Relaxed structures from a DFT study of interstitial Ta at the Lomer edge dislocation in Si (Fd-3m)

They can include metastable forms and reference structures, such as a clean host or a free molecule. Learned potentials proposed many of the starting structures, and made any amorphous part.

The defect in the dipole's cell (Si560Ta, charge +1), relaxed in r2SCAN:
561
Lattice="19.118 -19.3038 -1.9265 19.1181 19.3038 1.9234 0 0 15.3992" pbc="T T T"
Si 29.478 -4.625 -0.067
Si 19.201 -17.25 -0.002
Si 21.218 -15.867 -0.003
Si 17.392 -15.843 -0.002
Si 15.892 -11.686 -0.001
Si 19.628 -11.741 -0.002
Si 23.468 -11.733 -0.003
Si 12.125 -11.563 -0.001
Si 25.453 -10.373 -0.004
Si 10.197 -10.295 -0.001
Si 14.049 -10.299 -0.001
Si 17.781 -10.323 -0.001
Si 21.551 -10.345 -0.004
Si 8.28 -6.474 -0.001
Si 12.118 -6.475 -0.001
Si 15.826 -6.314 -0.002
Si 19.528 -6.195 -0.003
Si 23.402 -6.17 0.008
Si 27.455 -6.079 0.003
Si 31.359 -6.111 -0.019
Si 10.199 -5.239 -0.001
Si 6.499 -5.024 -0.001
Si 13.9 -5.024 -0.002
Si 17.574 -4.814 -0.003
Si 21.394 -4.802 -0.007
Si 33.376 -4.755 -0.01
Si 25.213 -4.64 0.031
Si 9.004 -1.245 -0.001
Si 11.384 -1.246 -0.001
Si 5.415 -0.766 -0.001
Si 14.964 -0.762 -0.004
Si 1.548 -0.711 -0.001
Si 18.824 -0.701 -0.008
Si 35.914 -0.67 -0.005
Si 22.659 -0.608 -0.045
Si 26.559 -0.537 -0.009
Si 31.976 -0.538 -0.016
Si 18.857 -18.594 1.924
Si 17.579 -14.488 1.923
Si 21.395 -14.497 1.923
Si 19.531 -13.108 1.923
Si 23.396 -13.136 1.922
Si 15.822 -13 1.923
Si 10.199 -9.015 1.924
Si 14.051 -9.014 1.924
Si 17.783 -8.986 1.923
Si 21.551 -8.956 1.922
Si 25.45 -8.943 1.922
Si 8.269 -7.748 1.924
Si 12.129 -7.749 1.924
Si 15.894 -7.626 1.924
Si 19.627 -7.561 1.923
Si 23.476 -7.576 1.922
Si 27.428 -7.567 1.922
Ta 27.302 -4.423 1.921
Si 10.194 -3.994 1.924
Si 6.589 -3.724 1.925
Si 13.796 -3.727 1.924
Si 17.358 -3.464 1.923
Si 21.142 -3.448 1.922
Si 33.521 -3.368 1.922
Si 24.805 -3.289 1.922
Si 29.632 -3.317 1.923
Si 8.507 -2.478 1.924
Si 11.879 -2.477 1.925
Si 4.995 -2.099 1.925
Si 15.381 -2.093 1.923
Si 19.15 -2.039 1.923
Si 35.603 -2.025 1.922
Si 22.848 -1.896 1.922
Si 26.739 -1.887 1.921
Si 31.669 -1.888 1.922
Si 7.939 1.895 1.924
Si 12.444 1.897 1.924
Si 3.94 2.021 1.924
Si 16.441 2.027 1.923
Si 20.287 2.076 1.922
Si 24.077 2.119 1.922
Si 34.523 2.1 1.922
Si 27.609 2.476 1.921
Si 30.989 2.462 1.922
Si 10.191 3.111 1.923
Si 6.045 3.343 1.924
Si 14.337 3.345 1.923
Si 18.276 3.451 1.923
Si 22.1 3.479 1.922
Si 25.691 3.726 1.922
Si 32.913 3.71 1.922
Si 29.305 3.983 1.922
Si 8.261 7.48 1.924
Si 12.141 7.473 1.919
Si 16.047 7.565 1.922
Si 19.883 7.567 1.922
Si 23.617 7.624 1.922
Si 27.383 7.745 1.922
Si 10.205 8.914 1.915
Si 14.07 8.922 1.918
Si 17.961 8.956 1.922
Si 21.73 8.985 1.922
Si 25.461 9.01 1.922
Si 23.691 12.992 1.922
Si 16.142 13.124 1.92
Si 19.993 13.105 1.922
Si 18.134 14.494 1.922
Si 21.941 14.487 1.923
Si 19.201 -17.25 3.849
Si 21.218 -15.867 3.848
Si 17.393 -15.842 3.849
Si 15.892 -11.686 3.848
Si 19.628 -11.741 3.847
Si 23.468 -11.733 3.847
Si 12.126 -11.563 3.848
Si 25.453 -10.373 3.849
Si 10.197 -10.295 3.848
Si 14.049 -10.299 3.848
Si 17.781 -10.323 3.848
Si 21.551 -10.345 3.848
Si 8.28 -6.474 3.85
Si 12.118 -6.475 3.849
Si 15.825 -6.315 3.85
Si 19.528 -6.195 3.848
Si 23.401 -6.17 3.836
Si 27.456 -6.079 3.84
Si 10.199 -5.238 3.85
Si 6.499 -5.024 3.85
Si 17.574 -4.814 3.85
Si 25.214 -4.641 3.812
Si 9.004 -1.245 3.849
Si 35.914 -0.67 3.848
Si 7.548 0.545 3.85
Si 12.834 0.548 3.85
Si 34.11 0.767 3.848
Si 28.089 1.213 3.828
Si 30.482 1.222 3.841
Si 10.194 4.57 3.849
Si 6.17 4.741 3.849
Si 14.218 4.741 3.85
Si 18.107 4.816 3.85
Si 25.606 5.024 3.848
Si 33.012 5.014 3.845
Si 29.309 5.231 3.846
Si 8.233 6.033 3.849
Si 12.156 6.032 3.849
Si 16.109 6.169 3.849
Si 19.972 6.204 3.849
Si 23.68 6.314 3.848
Si 27.392 6.47 3.846
Si 31.231 6.465 3.847
Si 10.251 10.342 3.848
Si 14.094 10.344 3.849
Si 17.973 10.343 3.849
Si 21.735 10.319 3.848
Si 25.464 10.292 3.847
Si 16.06 11.728 3.849
Si 19.893 11.74 3.848
Si 23.622 11.681 3.848
Si 12.178 11.782 3.849
Si 22.131 15.841 3.848
Si 18.318 15.86 3.849
Si 20.325 17.25 3.848
Si 31.359 -6.111 3.864
Si 13.9 -5.024 3.85
Si 21.393 -4.802 3.852
Si 33.375 -4.755 3.854
Si 29.478 -4.625 3.912
Si 11.384 -1.245 3.85
Si 5.415 -0.766 3.85
Si 14.964 -0.762 3.851
Si 1.548 -0.711 3.85
Si 18.825 -0.701 3.854
Si 22.659 -0.607 3.89
Si 26.56 -0.537 3.851
Si 31.976 -0.538 3.86
Si 3.609 0.668 3.85
Si 16.767 0.676 3.85
Si 20.609 0.749 3.86
Si 24.48 0.808 3.864
Si 21.92 4.829 3.851
Si 18.855 -18.594 5.774
Si 17.581 -14.487 5.773
Si 21.396 -14.495 5.773
Si 19.532 -13.107 5.773
Si 23.397 -13.134 5.773
Si 15.822 -13 5.772
Si 10.197 -9.016 5.774
Si 14.048 -9.017 5.775
Si 17.779 -8.988 5.773
Si 21.547 -8.951 5.77
Si 25.438 -8.932 5.767
Si 29.319 -8.92 5.766
Si 8.268 -7.748 5.774
Si 12.127 -7.75 5.774
Si 15.89 -7.627 5.775
Si 19.621 -7.562 5.774
Si 23.466 -7.561 5.771
Si 27.363 -7.473 5.803
Si 10.196 -3.993 5.775
Si 6.588 -3.723 5.775
Si 13.804 -3.724 5.775
Si 17.38 -3.458 5.774
Si 21.204 -3.43 5.775
Si 25.141 -3.298 5.772
Si 33.48 -3.348 5.775
Si 29.341 -3.086 5.77
Si 8.508 -2.478 5.775
Si 11.883 -2.478 5.775
Si 4.992 -2.099 5.775
Si 15.395 -2.095 5.774
Si 19.186 -2.047 5.775
Si 23.027 -1.996 5.784
Si 35.581 -2.022 5.773
Si 27.049 -1.883 5.758
Si 31.592 -1.891 5.78
Si 7.939 1.895 5.775
Si 12.443 1.897 5.776
Si 3.94 2.021 5.775
Si 16.44 2.027 5.777
Si 20.282 2.08 5.786
Si 24.075 2.124 5.788
Si 34.525 2.1 5.773
Si 27.611 2.456 5.76
Si 30.991 2.462 5.764
Si 10.191 3.111 5.775
Si 6.045 3.343 5.774
Si 14.336 3.345 5.776
Si 18.273 3.453 5.779
Si 22.096 3.481 5.781
Si 25.699 3.721 5.772
Si 32.915 3.71 5.768
Si 29.3 3.975 5.764
Si 8.262 7.481 5.774
Si 12.141 7.474 5.779
Si 16.047 7.565 5.776
Si 19.883 7.567 5.775
Si 23.617 7.625 5.773
Si 27.384 7.744 5.771
Si 10.205 8.914 5.782
Si 14.07 8.922 5.78
Si 17.962 8.957 5.776
Si 21.729 8.986 5.773
Si 25.462 9.01 5.772
Si 23.691 12.992 5.773
Si 16.142 13.124 5.777
Si 19.994 13.105 5.775
Si 18.134 14.494 5.775
Si 21.941 14.487 5.774
Si 19.202 -17.25 7.698
Si 21.219 -15.866 7.698
Si 17.394 -15.842 7.698
Si 15.89 -11.689 7.698
Si 19.628 -11.739 7.697
Si 23.468 -11.727 7.696
Si 12.122 -11.57 7.699
Si 25.451 -10.363 7.7
Si 10.197 -10.296 7.699
Si 14.046 -10.303 7.699
Si 17.779 -10.324 7.698
Si 21.55 -10.341 7.696
Si 8.278 -6.474 7.699
Si 12.116 -6.475 7.699
Si 15.823 -6.313 7.699
Si 19.524 -6.194 7.698
Si 23.389 -6.159 7.696
Si 27.345 -5.997 7.705
Si 31.285 -6.034 7.696
Si 10.197 -5.239 7.699
Si 6.496 -5.024 7.699
Si 13.897 -5.025 7.699
Si 17.572 -4.815 7.698
Si 21.385 -4.802 7.698
Si 25.271 -4.72 7.689
Si 33.348 -4.743 7.699
Si 29.325 -4.559 7.693
Si 9.005 -1.244 7.699
Si 11.385 -1.245 7.7
Si 5.415 -0.766 7.7
Si 14.971 -0.763 7.699
Si 1.546 -0.71 7.7
Si 18.839 -0.703 7.7
Si 35.911 -0.668 7.698
Si 22.702 -0.646 7.704
Si 26.658 -0.542 7.694
Si 31.973 -0.539 7.702
Si 7.547 0.545 7.7
Si 12.838 0.547 7.699
Si 3.608 0.668 7.7
Si 16.776 0.673 7.699
Si 20.641 0.726 7.701
Si 24.519 0.774 7.697
Si 34.106 0.767 7.698
Si 28.117 1.242 7.696
Si 30.5 1.238 7.696
Si 10.193 4.572 7.7
Si 6.17 4.742 7.699
Si 14.218 4.741 7.702
Si 18.106 4.818 7.703
Si 21.921 4.83 7.704
Si 25.61 5.024 7.696
Si 33.013 5.013 7.694
Si 29.308 5.224 7.69
Si 8.232 6.036 7.7
Si 12.156 6.032 7.704
Si 16.108 6.17 7.703
Si 19.971 6.204 7.702
Si 23.683 6.312 7.697
Si 27.395 6.47 7.696
Si 31.229 6.461 7.693
Si 14.082 10.347 7.711
Si 17.967 10.345 7.701
Si 21.733 10.319 7.699
Si 25.464 10.292 7.698
Si 16.051 11.728 7.704
Si 19.889 11.74 7.7
Si 23.621 11.68 7.698
Si 12.163 11.788 7.72
Si 22.125 15.842 7.699
Si 18.303 15.865 7.7
Si 20.317 17.25 7.699
Si 18.855 -18.594 9.623
Si 17.581 -14.486 9.623
Si 21.396 -14.494 9.622
Si 19.533 -13.105 9.622
Si 23.397 -13.131 9.622
Si 15.822 -13 9.625
Si 10.197 -9.016 9.623
Si 14.048 -9.016 9.622
Si 17.779 -8.987 9.623
Si 21.548 -8.951 9.622
Si 25.447 -8.922 9.622
Si 29.312 -8.914 9.622
Si 8.267 -7.749 9.624
Si 12.127 -7.75 9.624
Si 15.89 -7.627 9.623
Si 19.621 -7.562 9.622
Si 23.465 -7.562 9.621
Si 27.374 -7.468 9.622
Si 10.196 -3.993 9.624
Si 6.587 -3.723 9.624
Si 13.804 -3.724 9.624
Si 17.382 -3.458 9.623
Si 21.207 -3.43 9.622
Si 25.148 -3.323 9.621
Si 33.472 -3.343 9.622
Si 29.32 -3.096 9.622
Si 8.508 -2.478 9.624
Si 11.884 -2.478 9.624
Si 4.991 -2.099 9.625
Si 15.396 -2.096 9.623
Si 19.189 -2.049 9.622
Si 23.04 -2.006 9.621
Si 35.577 -2.022 9.622
Si 27.052 -1.889 9.621
Si 31.579 -1.892 9.622
Si 7.939 1.895 9.624
Si 12.445 1.896 9.624
Si 3.941 2.022 9.624
Si 16.445 2.026 9.624
Si 20.296 2.068 9.621
Si 24.099 2.106 9.622
Si 34.527 2.101 9.622
Si 27.619 2.476 9.621
Si 30.999 2.472 9.622
Si 10.191 3.11 9.624
Si 6.045 3.344 9.624
Si 14.339 3.344 9.626
Si 18.283 3.444 9.622
Si 22.111 3.468 9.622
Si 25.7 3.725 9.621
Si 32.922 3.716 9.622
Si 29.31 3.987 9.621
Si 8.256 7.487 9.624
Si 12.13 7.488 9.622
Si 16.043 7.568 9.629
Si 19.88 7.571 9.623
Si 23.619 7.624 9.622
Si 27.385 7.743 9.622
Si 10.188 8.934 9.625
Si 14.066 8.925 9.633
Si 17.958 8.959 9.625
Si 21.73 8.985 9.623
Si 25.463 9.009 9.622
Si 23.687 12.993 9.623
Si 16.121 13.134 9.625
Si 19.984 13.108 9.624
Si 18.121 14.496 9.624
Si 21.935 14.487 9.623
Si 19.202 -17.25 11.547
Si 21.218 -15.866 11.547
Si 17.393 -15.842 11.547
Si 15.891 -11.686 11.549
Si 19.628 -11.739 11.548
Si 23.468 -11.728 11.547
Si 12.125 -11.564 11.549
Si 25.451 -10.364 11.544
Si 10.197 -10.295 11.549
Si 14.048 -10.299 11.548
Si 17.78 -10.323 11.548
Si 21.55 -10.341 11.547
Si 8.278 -6.474 11.549
Si 12.116 -6.475 11.548
Si 15.823 -6.314 11.547
Si 19.524 -6.194 11.546
Si 23.389 -6.159 11.547
Si 27.346 -5.997 11.538
Si 31.285 -6.034 11.548
Si 10.197 -5.239 11.549
Si 6.496 -5.024 11.549
Si 13.897 -5.025 11.548
Si 17.572 -4.816 11.547
Si 21.385 -4.802 11.546
Si 33.348 -4.743 11.545
Si 9.005 -1.245 11.548
Si 11.385 -1.246 11.549
Si 5.415 -0.766 11.549
Si 14.971 -0.763 11.547
Si 1.546 -0.71 11.549
Si 18.84 -0.704 11.546
Si 35.911 -0.668 11.546
Si 22.701 -0.646 11.539
Si 26.658 -0.542 11.549
Si 31.973 -0.539 11.542
Si 7.547 0.544 11.549
Si 12.837 0.546 11.548
Si 3.608 0.668 11.549
Si 16.777 0.671 11.547
Si 20.64 0.726 11.543
Si 24.519 0.774 11.546
Si 34.106 0.767 11.545
Si 28.117 1.242 11.546
Si 30.5 1.239 11.548
Si 10.191 4.573 11.548
Si 6.169 4.744 11.548
Si 14.213 4.746 11.548
Si 18.108 4.814 11.544
Si 21.921 4.83 11.54
Si 25.611 5.023 11.547
Si 8.231 6.038 11.548
Si 12.148 6.04 11.548
Si 16.11 6.165 11.547
Si 19.971 6.204 11.544
Si 23.683 6.311 11.547
Si 27.395 6.469 11.548
Si 17.961 10.348 11.549
Si 21.73 10.321 11.547
Si 25.462 10.292 11.547
Si 14.063 10.37 11.549
Si 16.044 11.733 11.549
Si 19.886 11.741 11.548
Si 23.62 11.68 11.547
Si 12.136 11.824 11.549
Si 22.124 15.842 11.548
Si 18.299 15.866 11.548
Si 20.315 17.25 11.548
Si 25.271 -4.721 11.553
Si 29.325 -4.558 11.551
Si 33.013 5.013 11.55
Si 29.308 5.224 11.553
Si 31.229 6.461 11.55
Si 27.363 -7.473 13.44
Si 18.857 -18.594 13.473
Si 17.58 -14.487 13.472
Si 21.395 -14.496 13.472
Si 19.532 -13.107 13.472
Si 23.397 -13.134 13.47
Si 15.823 -13 13.474
Si 10.197 -9.015 13.473
Si 14.049 -9.015 13.473
Si 17.78 -8.987 13.473
Si 21.547 -8.951 13.474
Si 25.438 -8.932 13.476
Si 29.32 -8.92 13.477
Si 8.267 -7.748 13.473
Si 12.127 -7.749 13.473
Si 15.891 -7.626 13.472
Si 19.621 -7.561 13.471
Si 23.466 -7.561 13.472
Si 10.196 -3.993 13.473
Si 6.588 -3.724 13.474
Si 13.804 -3.724 13.473
Si 17.38 -3.458 13.471
Si 21.204 -3.43 13.469
Si 25.14 -3.297 13.47
Si 33.48 -3.348 13.469
Si 29.34 -3.086 13.475
Si 8.508 -2.478 13.473
Si 11.884 -2.478 13.474
Si 4.992 -2.099 13.474
Si 15.395 -2.096 13.472
Si 19.186 -2.048 13.471
Si 23.027 -1.996 13.459
Si 35.582 -2.022 13.47
Si 27.049 -1.883 13.484
Si 31.592 -1.891 13.463
Si 7.939 1.895 13.473
Si 12.443 1.897 13.472
Si 3.94 2.022 13.473
Si 16.44 2.027 13.469
Si 20.283 2.079 13.459
Si 24.075 2.124 13.455
Si 34.525 2.1 13.47
Si 27.611 2.456 13.482
Si 30.991 2.462 13.481
Si 10.19 3.111 13.472
Si 6.045 3.344 13.473
Si 14.336 3.345 13.47
Si 18.274 3.45 13.468
Si 22.097 3.48 13.463
Si 25.699 3.721 13.471
Si 32.915 3.71 13.476
Si 29.3 3.975 13.48
Si 8.257 7.486 13.473
Si 12.13 7.488 13.474
Si 16.044 7.565 13.467
Si 19.882 7.567 13.47
Si 23.617 7.625 13.47
Si 27.383 7.744 13.472
Si 10.189 8.934 13.472
Si 14.067 8.923 13.464
Si 17.959 8.956 13.471
Si 21.728 8.985 13.471
Si 25.461 9.009 13.471
Si 23.687 12.993 13.472
Si 16.121 13.134 13.472
Si 19.985 13.107 13.472
Si 18.121 14.495 13.473
Si 21.935 14.486 13.473
Si 7.547 0.545 15.398
Si 12.834 0.548 15.397
Si 3.609 0.668 15.399
Si 16.767 0.676 15.395
Si 20.609 0.747 15.385
Si 24.479 0.808 15.379
Si 34.11 0.767 15.395
Si 28.089 1.213 15.414
Si 30.482 1.222 15.403
Si 10.193 4.572 15.397
Si 6.17 4.742 15.398
Si 14.218 4.74 15.395
Si 18.107 4.815 15.395
Si 21.921 4.828 15.393
Si 25.606 5.024 15.394
Si 33.012 5.015 15.398
Si 29.309 5.231 15.398
Si 8.232 6.036 15.396
Si 12.157 6.031 15.393
Si 16.109 6.168 15.395
Si 19.972 6.203 15.396
Si 23.68 6.313 15.395
Si 27.392 6.47 15.397
Si 31.231 6.465 15.397
Si 14.082 10.346 15.386
Si 17.968 10.344 15.395
Si 21.732 10.319 15.396
Si 25.463 10.292 15.396
Si 16.052 11.727 15.393
Si 19.889 11.74 15.396
Si 23.621 11.68 15.396
Si 12.163 11.788 15.376
Si 22.125 15.842 15.397
Si 18.303 15.865 15.397
Si 20.317 17.25 15.397
